Relaxed point defects in ScVO4 (I41/amd)

Each is one defect in a periodic cell, named by the atoms that it adds and removes. Nearby atoms may have rearranged, and its site needn't be the most stable one. Unless it was free, the lattice is the bulk crystal's, which may come from another functional.

Ru in place of one V atom (O48RuSc12V11, charge +1), loosely relaxed in r2SCAN:
72
Lattice="6.781 -6.781 0 3.3905 -3.3905 9.1745 -3.3905 -10.1715 3.0582" pbc="T T T"
Sc 0.054 -1.872 0.676
V 3.556 -5.115 0.814
O 0.126 -3.898 1.109
O 6.753 -6.758 1.61
O 3.37 -10.53 1.822
O 3.369 -6.407 1.906
O 3.375 -3.81 1.887
Sc 3.217 -8.48 2.338
V 0.044 -5.165 2.276
O 0.979 -8.512 2.648
O 5.337 -8.632 2.709
O 1.276 -1.854 2.677
O 1.819 -15.276 3.33
O 5.477 -11.882 3.309
O -1.859 -8.474 3.338
O -1.268 -11.9 3.353
O 1.314 -11.861 3.362
O 1.308 -5.128 3.424
Sc 3.395 -11.707 3.73
V 6.7 -8.501 3.714
Sc 3.425 -5.072 3.815
V -0.209 -8.481 3.886
O 3.19 -9.699 4.19
O 3.276 -7.128 4.288
O 3.359 -13.59 4.663
O 6.705 -7.2 4.841
O 6.723 -9.774 4.868
O -0.022 -7.167 4.946
O -0.044 -9.776 4.965
Ru 3.359 -15.26 5.082
Sc -0.035 -11.882 5.29
Sc 6.796 -11.839 5.336
V 3.272 -8.442 5.365
O 4.701 -11.664 5.694
O 4.693 -5.065 5.734
O 2.013 -11.721 5.82
O 2.077 -5.028 5.833
O 4.608 -8.503 6.45
O 4.604 -15.261 6.463
O 2.13 -15.249 6.47
O 1.995 -8.455 6.466
Sc 6.672 -8.467 6.664
V 3.4 -11.829 6.789
Sc -0.097 -8.438 6.874
V 3.418 -5.074 6.874
O 0 -13.157 7.277
O 6.726 -13.128 7.284
O -0.075 -10.529 7.323
O 6.845 -10.5 7.29
O 3.465 -13.141 7.901
O 3.457 -6.433 7.921
O 3.443 -10.564 7.953
O 3.465 -3.804 8.035
Sc 3.393 -15.258 8.279
V -0.012 -11.854 8.36
V 6.832 -11.822 8.377
Sc 3.475 -8.502 8.426
O 5.767 -8.493 8.748
O 5.508 -15.247 8.795
O 1.372 -8.483 8.898
O 8.183 -11.885 9.379
O 5.455 -18.668 9.497
O 1.314 -11.849 9.486
O 5.555 -11.822 9.555
Sc 3.499 -11.91 9.729
V 6.804 -15.258 9.922
O 3.462 -16.605 10.334
O 3.353 -13.948 10.32
O 3.424 -9.872 10.363
O 6.768 -16.54 11.074
Sc 6.77 -18.65 11.185
V 3.42 -15.272 11.401

Ru in place of one V atom (O48RuSc12V11, charge -2, atomic moments summing to 0.9 μB), loosely relaxed in r2SCAN:
72
Lattice="6.781 -6.781 0 3.3905 -3.3905 9.1745 -3.3905 -10.1715 3.0582" pbc="T T T"
V 3.409 -5.076 0.768
Sc -0.011 -1.63 0.754
O -0.018 -3.736 1.271
O 3.463 -10.512 1.912
O 3.477 -6.387 1.87
O 3.458 -3.766 1.864
Sc 3.408 -8.454 2.312
V 0.021 -5.094 2.29
O -1.256 -8.456 2.655
O 5.481 -8.407 2.707
O 1.314 -1.636 2.741
O 1.345 -8.451 2.792
O 1.356 -5.135 3.338
O -1.309 -11.889 3.414
O 5.505 -11.904 3.412
O 1.324 -11.847 3.391
Sc 3.414 -11.955 3.811
V -0.012 -8.48 3.825
V 6.776 -8.472 3.829
Sc 3.471 -5.116 3.837
O 3.396 -16.548 3.962
O 3.358 -13.984 3.98
O 3.416 -7.204 4.244
O 3.425 -9.839 4.317
O -0.055 -9.804 4.904
O 6.759 -9.833 4.858
O -0.075 -7.189 4.953
O 6.756 -7.231 5.002
Sc 6.754 -11.893 5.34
Ru 3.405 -15.275 5.357
Sc -0.007 -11.871 5.358
V 3.394 -8.503 5.364
O 2.028 -5.161 5.748
O 4.68 -11.957 5.78
O 2.06 -11.938 5.795
O 4.671 -5.152 5.883
O 2.044 -8.472 6.395
O 4.68 -8.467 6.506
O 2.109 -15.245 6.731
O 4.677 -15.287 6.751
V 3.373 -11.897 6.887
Sc -0.071 -8.468 6.906
Sc 6.772 -8.459 6.886
V 3.315 -5.149 6.884
O -0.035 -13.191 7.315
O 6.747 -13.164 7.343
O 0.008 -10.559 7.304
O 6.732 -10.546 7.287
O 3.327 -3.773 7.85
O 3.389 -10.536 7.914
O 3.347 -6.412 8.049
O 3.39 -13.129 8.07
Sc 3.382 -15.262 8.427
V -0.013 -11.871 8.399
V 6.75 -11.837 8.413
Sc 3.378 -8.475 8.411
O 8.028 -8.476 8.756
O 1.318 -8.431 8.779
O 5.436 -8.471 8.921
O 5.466 -15.197 8.972
O 5.443 -18.635 9.469
O 1.311 -11.863 9.473
O 5.462 -11.829 9.546
O 8.079 -11.844 9.481
V 6.838 -15.187 9.947
Sc 3.37 -11.862 9.941
O 3.368 -9.768 10.318
O 3.382 -16.568 10.406
O 3.374 -13.919 10.427
O 6.845 -16.543 10.95
Sc 6.775 -18.64 11.463
V 3.391 -15.25 11.489

Ru in place of one V atom (O48RuSc12V11, atomic moments summing to 0.9 μB), loosely relaxed in r2SCAN:
72
Lattice="6.781 -6.781 0 3.3905 -3.3905 9.1745 -3.3905 -10.1715 3.0582" pbc="T T T"
V 3.367 -5.072 0.755
Sc -0.017 -1.631 0.779
O -0.039 -3.726 1.237
O 3.376 -3.759 1.849
O 3.415 -10.527 1.85
O 3.38 -6.381 1.855
Sc 3.4 -8.458 2.274
V -0.035 -5.068 2.273
O -1.266 -8.454 2.69
O 1.334 -8.45 2.721
O 5.479 -8.393 2.712
O 1.304 -1.612 2.732
O -1.32 -11.86 3.421
O 1.318 -11.867 3.407
O 5.453 -11.881 3.389
O 1.277 -5.095 3.369
Sc 3.397 -11.928 3.842
V 0.019 -8.468 3.813
V 6.778 -8.434 3.828
Sc 3.297 -5.095 3.833
O 3.387 -16.483 4.083
O 3.364 -14.031 4.09
O 3.395 -7.184 4.241
O 3.422 -9.823 4.266
O 0.033 -9.793 4.89
O 6.783 -9.78 4.873
O 0.021 -7.17 4.929
O 6.782 -7.138 4.946
Sc 6.769 -11.865 5.333
V 3.432 -8.498 5.332
Sc -0.003 -11.861 5.373
Ru 3.394 -15.26 5.477
O 2.083 -11.938 5.794
O 4.69 -11.947 5.77
O 2.063 -5.11 5.757
O 4.688 -5.098 5.818
O 2.128 -8.501 6.441
O 4.736 -8.482 6.431
O 4.814 -15.291 6.51
O 1.978 -15.245 6.523
V 3.394 -11.919 6.888
Sc 0.102 -8.472 6.883
Sc 6.799 -8.471 6.894
V 3.364 -5.115 6.885
O -0.04 -13.18 7.307
O 6.788 -13.178 7.323
O 0.032 -10.557 7.3
O 6.753 -10.559 7.276
O 3.406 -10.583 7.946
O 3.372 -3.792 7.949
O 3.403 -13.219 7.997
O 3.38 -6.418 7.982
V 0.003 -11.867 8.401
V 6.772 -11.854 8.397
Sc 3.379 -8.495 8.386
Sc 3.382 -15.261 8.567
O 1.307 -8.46 8.803
O 8.035 -8.473 8.793
O 5.46 -15.243 8.89
O 5.433 -8.467 8.858
O 5.468 -18.627 9.485
O 1.326 -11.889 9.476
O 5.464 -11.858 9.495
O 8.084 -11.836 9.491
V 6.796 -15.23 9.94
Sc 3.388 -11.85 9.951
O 3.357 -9.754 10.325
O 3.37 -16.55 10.403
O 3.385 -13.942 10.408
O 6.806 -16.549 11.011
Sc 6.775 -18.643 11.473
V 3.384 -15.246 11.515

Ru in place of one V atom (O48RuSc12V11, charge +2, atomic moments summing to 0.9 μB), loosely relaxed in r2SCAN:
72
Lattice="6.781 -6.781 0 3.3905 -3.3905 9.1745 -3.3905 -10.1715 3.0582" pbc="T T T"
Sc 0.05 -1.879 0.666
V 3.564 -5.113 0.827
O 0.114 -3.9 1.092
O 6.751 -6.75 1.634
O 3.362 -10.532 1.814
O 3.338 -6.4 1.914
O 3.349 -3.81 1.892
Sc 3.196 -8.479 2.334
V 0.02 -5.166 2.256
O 0.936 -8.516 2.642
O 5.326 -8.606 2.706
O 1.261 -1.837 2.664
O 5.454 -11.888 3.284
O 1.861 -15.275 3.401
O -1.269 -11.893 3.356
O 1.313 -11.867 3.37
O -1.91 -8.47 3.422
O 1.27 -5.126 3.431
Sc 3.394 -11.702 3.724
V 6.69 -8.48 3.71
Sc 3.316 -5.067 3.835
V -0.225 -8.479 3.904
O 3.188 -9.7 4.181
O 3.269 -7.129 4.291
O 3.355 -13.598 4.689
O 6.712 -7.162 4.824
O 6.722 -9.757 4.857
O -0.024 -9.772 4.976
O 0.004 -7.17 4.96
Ru 3.356 -15.261 5.149
Sc -0.04 -11.88 5.304
Sc 6.795 -11.83 5.337
V 3.299 -8.448 5.357
O 4.698 -11.685 5.677
O 4.701 -5.061 5.709
O 2.014 -11.743 5.822
O 2.094 -5.021 5.812
O 2.081 -15.254 6.385
O 4.633 -15.26 6.401
O 4.634 -8.506 6.435
O 2.042 -8.471 6.49
Sc 6.687 -8.47 6.657
V 3.404 -11.853 6.785
Sc 0.002 -8.434 6.901
V 3.434 -5.071 6.865
O -0.013 -13.153 7.274
O 6.737 -13.127 7.285
O -0.067 -10.528 7.325
O 6.847 -10.504 7.273
O 3.467 -13.181 7.884
O 3.455 -10.586 7.944
O 3.473 -6.431 7.906
O 3.479 -3.805 8.031
Sc 3.407 -15.261 8.408
V -0.008 -11.853 8.361
V 6.834 -11.817 8.374
Sc 3.484 -8.511 8.409
O 5.8 -8.487 8.74
O 5.513 -15.25 8.776
O 1.359 -8.482 8.878
O 8.191 -11.87 9.365
O 5.462 -18.661 9.506
O 1.316 -11.858 9.493
O 5.558 -11.824 9.557
Sc 3.506 -11.913 9.721
V 6.799 -15.261 9.92
O 3.464 -16.586 10.317
O 3.362 -13.968 10.301
O 3.415 -9.87 10.342
O 6.761 -16.541 11.074
Sc 6.773 -18.651 11.182
V 3.421 -15.272 11.418

Ru in place of one V atom (O128RuSc32V31, charge +3), loosely relaxed in r2SCAN:
192
Lattice="-13.562 0 0 0 -13.562 0 -6.781 -6.781 12.2327" pbc="T T T"
O -11.492 -8.486 0.334
O -8.867 -8.493 0.329
O -4.687 -8.492 0.326
O -2.061 -8.483 0.343
O -11.492 -1.692 0.339
O -8.866 -1.69 0.327
O -4.689 -1.691 0.329
O -2.065 -1.696 0.334
Sc -13.555 -8.321 0.744
Sc -13.561 -1.845 0.739
V -10.218 -11.869 0.761
V -3.349 -11.874 0.755
Sc -6.777 -8.473 0.758
V -10.185 -5.089 0.775
V -3.37 -5.091 0.776
Sc -6.778 -1.711 0.758
O -6.786 -13.177 1.176
O -6.784 -10.568 1.179
O -13.56 -6.369 1.198
O -6.777 -6.403 1.198
O -13.558 -3.797 1.2
O -6.777 -3.782 1.2
O -13.588 -13.218 1.283
O -13.586 -10.512 1.281
O -10.196 -13.173 1.864
O -3.354 -13.169 1.873
O -10.198 -10.573 1.88
O -3.352 -10.571 1.862
O -10.185 -6.4 1.872
O -3.366 -6.401 1.875
O -10.184 -3.778 1.872
O -3.368 -3.779 1.872
Ru -13.565 -11.864 2.294
V -6.782 -11.873 2.262
Sc -10.158 -8.469 2.294
Sc -3.397 -8.471 2.294
V -13.555 -5.083 2.326
V -6.774 -5.093 2.293
Sc -10.159 -1.708 2.293
Sc -3.398 -1.709 2.294
O -14.862 -8.508 2.732
O -12.262 -8.505 2.709
O -8.089 -8.497 2.717
O -5.466 -8.499 2.711
O -14.857 -1.664 2.714
O -12.258 -1.661 2.719
O -8.089 -1.682 2.717
O -5.467 -1.679 2.714
O -14.908 -11.858 3.321
O -12.202 -11.863 3.292
O -8.065 -11.872 3.392
O -5.492 -11.871 3.386
O -14.859 -5.084 3.411
O -12.25 -5.084 3.409
O -8.083 -5.091 3.389
O -5.463 -5.092 3.388
V -13.558 -15.211 3.828
V -6.777 -15.244 3.813
Sc -10.018 -11.863 3.849
Sc -3.541 -11.869 3.845
V -13.554 -8.517 3.832
V -6.775 -8.496 3.812
Sc -10.155 -5.086 3.83
Sc -3.392 -5.088 3.829
O -10.175 -13.932 4.249
O -3.386 -9.802 4.245
O -3.383 -13.933 4.255
O -10.173 -9.797 4.253
O -10.177 -7.174 4.26
O -3.377 -7.176 4.264
O -10.177 -2.996 4.258
O -3.376 -2.997 4.257
O -13.556 -13.807 4.818
O -13.547 -9.91 4.839
O -6.773 -13.94 4.921
O -6.774 -9.799 4.922
O -13.551 -7.21 4.928
O -6.772 -7.18 4.891
O -13.553 -2.955 4.928
O -6.772 -2.999 4.892
Sc -6.775 -5.09 5.294
V -10.178 -15.245 5.351
V -3.371 -15.247 5.353
Sc -6.778 -11.868 5.373
V -10.174 -8.486 5.355
V -3.373 -8.492 5.352
Sc -13.554 -5.082 5.361
O -15.65 -11.861 5.734
Sc -13.56 -11.865 5.659
O -11.467 -11.865 5.726
O -8.855 -11.865 5.792
O -4.701 -11.867 5.789
O -15.629 -5.085 5.78
O -11.48 -5.084 5.782
O -8.855 -5.084 5.777
O -4.693 -5.085 5.776
O -15.606 -15.231 6.429
O -11.497 -15.232 6.442
O -8.865 -15.249 6.444
O -15.613 -8.507 6.436
O -11.492 -8.499 6.445
O -8.863 -8.484 6.449
O -4.678 -15.251 6.457
O -4.682 -8.488 6.451
Sc -13.555 -15.288 6.936
Sc -6.774 -15.241 6.853
V -16.939 -11.865 6.879
V -10.182 -11.866 6.877
Sc -13.553 -8.46 6.931
Sc -6.773 -8.498 6.857
V -16.942 -5.084 6.868
V -10.167 -5.084 6.871
O -13.553 -17.35 7.307
O -6.77 -17.332 7.255
O -6.775 -13.18 7.314
O -6.777 -10.559 7.318
O -13.554 -6.398 7.31
O -6.775 -6.405 7.252
O -13.556 -13.172 7.372
O -13.56 -10.569 7.38
O -16.931 -17.338 7.971
O -10.177 -17.336 7.972
O -16.927 -13.173 7.97
O -10.189 -13.172 7.971
O -16.934 -10.562 7.975
O -10.189 -10.561 7.97
O -16.933 -6.396 7.968
O -10.175 -6.395 7.97
V -6.772 -5.088 8.311
Sc -16.953 -15.256 8.41
Sc -10.173 -15.258 8.409
V -6.776 -11.871 8.41
Sc -16.951 -8.474 8.412
Sc -10.174 -8.473 8.41
V -13.551 -5.093 8.41
V -13.559 -11.873 8.509
O -14.872 -15.276 8.849
O -8.086 -15.275 8.847
O -5.475 -15.28 8.85
O -12.252 -8.47 8.849
O -5.476 -8.457 8.848
O -12.251 -15.275 8.85
O -14.873 -8.47 8.85
O -8.086 -8.458 8.851
O -8.076 -18.652 9.439
O -5.474 -18.656 9.449
O -14.856 -18.655 9.513
O -12.247 -18.654 9.51
O -8.087 -11.873 9.504
O -5.465 -11.873 9.504
O -14.876 -11.877 9.567
O -12.241 -11.872 9.566
Sc -16.918 -18.652 9.88
Sc -10.184 -18.655 9.892
V -6.782 -15.272 9.942
V -13.562 -8.479 9.95
V -6.781 -8.467 9.943
V -13.562 -15.267 9.951
Sc -16.967 -11.871 9.968
Sc -10.149 -11.873 9.963
O -16.98 -16.601 10.387
O -10.141 -16.594 10.383
O -16.958 -13.967 10.365
O -10.159 -13.963 10.372
O -16.961 -9.779 10.375
O -10.163 -9.782 10.37
O -10.148 -7.154 10.378
O -16.977 -7.147 10.38
O -13.56 -16.58 11.039
O -13.56 -13.955 11.045
O -6.778 -13.949 11.033
O -13.561 -9.792 11.043
O -6.779 -9.794 11.027
O -13.561 -7.167 11.04
O -6.783 -16.563 11.085
O -6.78 -7.183 11.096
Sc -6.783 -18.652 11.162
Sc -6.78 -11.871 11.446
Sc -13.568 -18.655 11.46
V -16.96 -15.276 11.466
V -10.152 -15.273 11.469
Sc -13.558 -11.873 11.526
V -16.962 -8.467 11.468
V -10.159 -8.472 11.466
O -15.698 -18.65 11.887
O -11.441 -18.655 11.897
O -18.271 -11.873 11.9
O -15.65 -11.872 11.927
O -11.469 -11.874 11.93
O -8.85 -11.872 11.897
O -18.411 -18.65 12.016
O -8.742 -18.657 11.972

Hf in place of one V atom (HfO48Sc12V11, charge +1), loosely relaxed in r2SCAN:
72
Lattice="6.781 -6.781 0 3.3905 -3.3905 9.1745 -3.3905 -10.1715 3.0582" pbc="T T T"
V 3.383 -5.039 0.746
Sc -0.037 -1.891 0.708
O 6.477 -6.604 1.088
O 0.004 -3.913 1.101
O 3.359 -6.353 1.837
O 3.411 -10.507 1.94
O 3.425 -3.763 1.902
Sc 3.414 -8.439 2.26
V -0.037 -5.123 2.328
O 6.144 -6.337 2.53
O 5.43 -8.766 2.698
O 1.316 -8.554 2.712
O 1.267 -1.591 2.715
O -1.474 -8.572 2.992
O -1.333 -11.844 3.429
O 5.452 -11.749 3.419
O 1.278 -5.026 3.433
O 1.273 -11.776 3.481
V 0.045 -8.424 3.812
V 6.693 -8.332 3.768
Sc 3.285 -5.086 3.765
Sc 3.371 -11.961 3.917
O 3.402 -7.179 4.162
O 3.356 -13.956 4.315
O 3.325 -9.817 4.352
O -0.134 -7.051 4.784
O 6.821 -9.64 4.894
Hf 4.342 -15.405 5.036
O 6.66 -7.089 4.986
O -0.292 -9.626 5.05
Sc 6.771 -11.718 5.344
V 3.351 -8.454 5.327
Sc -0.027 -11.837 5.387
O 4.723 -5.051 5.528
O 4.694 -11.857 5.819
O 2.047 -11.825 5.841
O 2.113 -5.068 5.77
O 2.017 -8.401 6.396
O 4.646 -8.468 6.462
Sc 6.745 -8.417 6.809
V 3.49 -5.03 6.768
O 4.747 -15.079 6.878
V 3.374 -11.833 6.903
Sc 0.018 -8.449 7.146
O -0.026 -13.167 7.312
O 6.817 -13.119 7.27
O 0.036 -10.554 7.323
O 6.784 -10.504 7.264
O 3.467 -3.716 7.846
O 3.477 -6.331 7.908
O 3.313 -13.133 8.013
O 3.39 -10.532 8.031
Sc 3.407 -8.409 8.315
V 0.015 -11.86 8.411
V 6.784 -11.821 8.366
Sc 3.527 -15.216 8.547
O 8.037 -8.43 8.777
O 1.361 -8.435 8.855
O 5.433 -8.448 8.875
O 5.551 -15.277 9.095
O 5.468 -18.558 9.486
O 5.477 -11.854 9.474
O 8.082 -11.882 9.466
O 1.293 -11.814 9.555
Sc 3.411 -11.881 9.842
V 6.91 -15.215 10.078
O 3.39 -16.524 10.445
O 3.352 -13.914 10.406
O 3.312 -9.947 10.618
O 6.877 -16.535 11.15
Sc 6.651 -18.579 11.355
V 3.38 -15.211 11.531

Hf in place of one V atom (HfO48Sc12V11, charge +3), loosely relaxed in r2SCAN:
72
Lattice="6.781 -6.781 0 3.3905 -3.3905 9.1745 -3.3905 -10.1715 3.0582" pbc="T T T"
V 3.399 -5.035 0.747
Sc -0.023 -1.942 0.675
O 6.427 -6.59 1.091
O 0.026 -3.926 1.1
O 3.416 -10.498 1.926
O 3.392 -6.346 1.851
O 3.402 -3.749 1.879
Sc 3.383 -8.442 2.284
V -0.047 -5.135 2.337
O 5.975 -6.257 2.385
O 1.307 -8.555 2.713
O 1.249 -1.511 2.694
O 5.425 -8.701 2.754
O -1.508 -8.578 2.996
O -1.338 -11.818 3.421
O 5.444 -11.726 3.422
O 1.263 -5.06 3.448
O 1.268 -11.774 3.474
V 0.028 -8.418 3.799
V 6.734 -8.4 3.819
Sc 3.261 -5.074 3.78
Sc 3.362 -11.907 3.925
O 3.373 -7.164 4.18
O 3.328 -9.793 4.334
O 3.375 -13.937 4.383
O -0.188 -7.061 4.787
O 6.871 -9.681 4.942
O 6.629 -7.07 4.895
Hf 4.371 -15.416 5.035
O -0.299 -9.614 5.039
V 3.354 -8.438 5.337
Sc -0.027 -11.822 5.366
Sc 6.779 -11.767 5.369
O 4.728 -5.037 5.511
O 2.053 -11.832 5.835
O 4.696 -11.823 5.822
O 2.12 -5.075 5.783
O 4.673 -8.46 6.445
O 2.033 -8.403 6.419
V 3.505 -5.036 6.765
O 4.733 -15.112 6.875
V 3.378 -11.825 6.904
Sc 6.755 -8.449 6.869
Sc 0.036 -8.453 7.159
O -0.057 -13.16 7.283
O 6.795 -13.128 7.273
O 0.053 -10.551 7.291
O 6.809 -10.516 7.303
O 3.5 -6.342 7.905
O 3.463 -3.728 7.851
O 3.347 -13.136 8.006
O 3.399 -10.53 8.038
Sc 3.415 -8.418 8.318
V 0.011 -11.855 8.375
V 6.799 -11.837 8.39
Sc 3.523 -15.204 8.562
O 8.088 -8.444 8.805
O 5.468 -8.476 8.852
O 1.366 -8.447 8.873
O 5.558 -15.303 9.104
O 5.465 -18.528 9.457
O 8.106 -11.907 9.479
O 1.29 -11.826 9.527
O 5.493 -11.84 9.503
Sc 3.419 -11.885 9.835
V 6.914 -15.231 10.091
O 3.385 -16.539 10.427
O 3.356 -13.922 10.403
O 3.286 -9.967 10.642
O 6.873 -16.533 11.206
Sc 6.686 -18.58 11.257
V 3.379 -15.222 11.522

Hf in place of one V atom (HfO48Sc12V11, charge +2, atomic moments summing to 0.9 μB), loosely relaxed in r2SCAN:
72
Lattice="6.781 -6.781 0 3.3905 -3.3905 9.1745 -3.3905 -10.1715 3.0582" pbc="T T T"
Sc -0.025 -1.954 0.743
V 3.398 -5.055 0.756
O 0.049 -3.94 1.123
O 6.517 -6.547 1.193
O 3.427 -10.506 1.941
O 3.388 -6.361 1.855
O 3.421 -3.775 1.906
Sc 3.428 -8.451 2.294
V -0.045 -5.162 2.345
O 5.999 -6.143 2.383
O 5.471 -8.696 2.725
O 1.329 -8.533 2.717
O 1.276 -1.587 2.72
O -1.474 -8.594 2.963
O -1.349 -11.844 3.422
O 1.257 -11.779 3.446
O 5.441 -11.754 3.416
O 1.251 -5.142 3.479
V 0.048 -8.463 3.789
V 6.748 -8.452 3.833
Sc 3.251 -5.069 3.803
Sc 3.349 -11.865 3.884
O 3.419 -7.144 4.189
O 3.273 -13.87 4.313
O 3.327 -9.761 4.308
O -0.318 -7.146 4.847
O 6.648 -7.117 4.899
Hf 4.397 -15.181 4.987
O -0.231 -9.68 4.985
O 6.86 -9.736 4.956
V 3.365 -8.426 5.333
Sc -0.02 -11.847 5.362
Sc 6.77 -11.8 5.387
O 4.725 -5.028 5.55
O 2.05 -11.78 5.818
O 4.685 -11.834 5.809
O 2.121 -5.072 5.801
O 2.026 -8.38 6.395
O 4.667 -8.478 6.454
V 3.496 -5.023 6.802
O 4.726 -15.138 6.852
V 3.366 -11.826 6.892
Sc 6.743 -8.452 6.87
Sc 0.031 -8.443 7.134
O -0.052 -13.152 7.293
O 6.811 -13.123 7.274
O 0.049 -10.538 7.3
O 6.791 -10.52 7.319
O 3.491 -6.337 7.929
O 3.445 -3.715 7.892
O 3.317 -13.146 7.981
O 3.4 -10.534 8.034
Sc 3.418 -8.423 8.314
V 0.005 -11.841 8.382
V 6.801 -11.837 8.401
Sc 3.509 -15.229 8.549
O 8.085 -8.474 8.819
O 5.471 -8.472 8.852
O 1.372 -8.426 8.852
O 5.547 -15.257 9.069
O 5.457 -18.524 9.469
O 5.49 -11.863 9.5
O 8.112 -11.88 9.497
O 1.286 -11.821 9.525
Sc 3.416 -11.889 9.817
V 6.906 -15.204 10.056
O 3.379 -16.538 10.413
O 3.339 -13.919 10.398
O 3.274 -9.978 10.63
O 6.886 -16.517 11.13
Sc 6.672 -18.552 11.265
V 3.357 -15.224 11.51

Hf in place of one V atom (HfO128Sc32V31, charge -1), loosely relaxed in r2SCAN:
192
Lattice="-13.562 0 0 0 -13.562 0 -6.781 -6.781 12.2327" pbc="T T T"
O -11.466 -8.466 0.33
O -8.848 -8.49 0.334
O -4.705 -8.484 0.338
O -2.085 -8.46 0.325
O -11.471 -1.717 0.328
O -8.85 -1.694 0.334
O -4.708 -1.687 0.337
O -2.09 -1.713 0.326
Sc -13.558 -8.499 0.705
Sc -13.564 -1.677 0.702
V -10.16 -11.869 0.763
V -3.395 -11.864 0.764
Sc -6.777 -8.484 0.769
V -10.172 -5.088 0.774
V -3.391 -5.083 0.773
Sc -6.779 -1.692 0.77
O -13.563 -13.257 0.984
O -13.561 -10.481 0.988
O -6.778 -13.184 1.196
O -6.778 -10.553 1.197
O -13.561 -6.398 1.211
O -6.78 -6.401 1.205
O -13.561 -3.778 1.21
O -6.78 -3.775 1.205
O -10.191 -13.188 1.845
O -3.36 -13.183 1.847
O -10.193 -10.558 1.858
O -3.362 -10.548 1.852
O -10.17 -6.402 1.863
O -3.39 -6.397 1.864
O -10.171 -3.776 1.867
O -3.39 -3.771 1.865
Hf -13.551 -11.871 2.297
V -6.773 -11.869 2.293
Sc -10.179 -8.483 2.295
Sc -3.39 -8.478 2.295
V -13.559 -5.088 2.298
V -6.778 -5.088 2.297
Sc -10.176 -1.694 2.296
Sc -3.386 -1.689 2.297
O -14.883 -8.5 2.745
O -12.249 -8.504 2.74
O -8.097 -8.477 2.729
O -5.471 -8.477 2.727
O -14.878 -1.672 2.742
O -12.244 -1.669 2.743
O -8.094 -1.695 2.728
O -5.468 -1.695 2.729
O -8.083 -11.87 3.382
O -5.463 -11.869 3.379
O -14.875 -5.088 3.395
O -12.243 -5.088 3.394
O -8.091 -5.088 3.389
O -5.465 -5.087 3.388
O -14.942 -11.868 3.605
O -12.168 -11.873 3.615
V -13.561 -15.266 3.829
V -6.781 -15.257 3.82
V -13.565 -8.47 3.829
V -6.784 -8.477 3.819
Sc -10.174 -5.083 3.823
Sc -3.382 -5.087 3.823
Sc -10.183 -11.86 3.884
Sc -3.364 -11.866 3.889
O -10.153 -13.952 4.269
O -3.404 -13.958 4.264
O -10.156 -9.772 4.264
O -3.407 -9.777 4.266
O -10.181 -7.154 4.259
O -3.385 -7.158 4.257
O -10.175 -3.01 4.255
O -3.381 -3.016 4.258
O -13.562 -13.972 4.946
O -6.78 -13.949 4.919
O -13.562 -9.765 4.945
O -6.782 -9.785 4.919
O -13.56 -7.153 4.918
O -6.782 -7.162 4.908
O -13.56 -3.021 4.917
O -6.78 -3.01 4.909
Sc -6.787 -11.867 5.345
V -10.172 -15.264 5.354
V -3.381 -15.268 5.354
Sc -13.565 -11.868 5.381
V -10.176 -8.463 5.355
V -3.384 -8.467 5.355
Sc -13.563 -5.086 5.351
Sc -6.782 -5.085 5.352
O -8.859 -11.866 5.782
O -4.717 -11.867 5.793
O -15.64 -5.088 5.789
O -11.486 -5.082 5.79
O -8.86 -5.082 5.782
O -4.703 -5.087 5.784
O -15.65 -11.868 5.926
O -11.493 -11.853 5.952
O -8.854 -15.266 6.435
O -4.7 -15.268 6.434
O -8.857 -8.464 6.433
O -4.702 -8.467 6.435
O -15.638 -15.256 6.46
O -11.478 -15.252 6.46
O -15.641 -8.479 6.46
O -11.481 -8.481 6.463
Sc -13.557 -15.256 6.883
Sc -6.778 -15.256 6.868
V -16.999 -11.867 6.936
V -10.132 -11.863 6.939
Sc -13.561 -8.48 6.884
Sc -6.78 -8.483 6.867
V -16.954 -5.086 6.879
V -10.17 -5.082 6.879
O -13.56 -17.336 7.321
O -6.778 -17.338 7.302
O -13.564 -13.187 7.347
O -6.784 -13.178 7.315
O -6.785 -10.56 7.317
O -13.559 -6.399 7.319
O -6.779 -6.4 7.3
O -13.573 -10.546 7.352
O -16.949 -17.336 7.97
O -10.173 -17.333 7.971
O -16.983 -13.185 8.024
O -10.141 -13.184 8.024
O -16.983 -10.55 8.023
O -10.127 -10.548 8.03
O -16.949 -6.398 7.972
O -10.172 -6.395 7.969
Sc -16.95 -15.26 8.412
Sc -10.174 -15.257 8.412
V -13.562 -11.868 8.431
V -6.779 -11.87 8.413
Sc -16.951 -8.474 8.413
Sc -10.176 -8.471 8.413
V -13.557 -5.087 8.412
V -6.776 -5.089 8.397
O -8.099 -15.228 8.805
O -5.463 -15.227 8.8
O -8.1 -8.506 8.802
O -5.464 -8.509 8.801
O -14.874 -15.259 8.856
O -12.25 -15.258 8.853
O -14.876 -8.471 8.857
O -12.252 -8.474 8.854
O -14.871 -18.65 9.504
O -5.456 -18.652 9.479
O -12.245 -18.649 9.506
O -8.097 -18.65 9.477
O -14.872 -11.872 9.529
O -12.247 -11.865 9.524
O -8.086 -11.872 9.513
O -5.468 -11.869 9.508
Sc -16.95 -18.652 9.94
Sc -10.164 -18.648 9.941
V -13.561 -15.255 9.946
V -6.779 -15.216 9.89
V -13.563 -8.477 9.946
V -6.782 -8.519 9.888
Sc -16.954 -11.87 9.959
Sc -10.163 -11.867 9.958
O -16.954 -16.572 10.364
O -10.167 -16.568 10.364
O -16.941 -13.948 10.393
O -10.181 -13.944 10.391
O -16.942 -9.792 10.39
O -10.184 -9.789 10.394
O -16.955 -7.169 10.367
O -10.168 -7.165 10.363
O -6.776 -16.567 10.896
O -6.78 -7.169 10.894
O -13.558 -16.57 11.034
O -13.559 -13.945 11.043
O -6.777 -13.937 11.035
O -13.562 -9.788 11.042
O -6.782 -9.799 11.033
O -13.561 -7.162 11.036
Sc -6.782 -18.649 11.449
Sc -13.56 -18.647 11.473
V -16.939 -15.267 11.471
V -10.178 -15.262 11.471
Sc -13.563 -11.866 11.474
Sc -6.782 -11.868 11.481
V -16.941 -8.476 11.472
V -10.182 -8.47 11.471
O -18.239 -18.648 11.885
O -15.627 -18.647 11.904
O -11.495 -18.646 11.911
O -8.884 -18.645 11.876
O -18.262 -11.868 11.908
O -15.639 -11.868 11.917
O -11.488 -11.866 11.918
O -8.864 -11.866 11.907
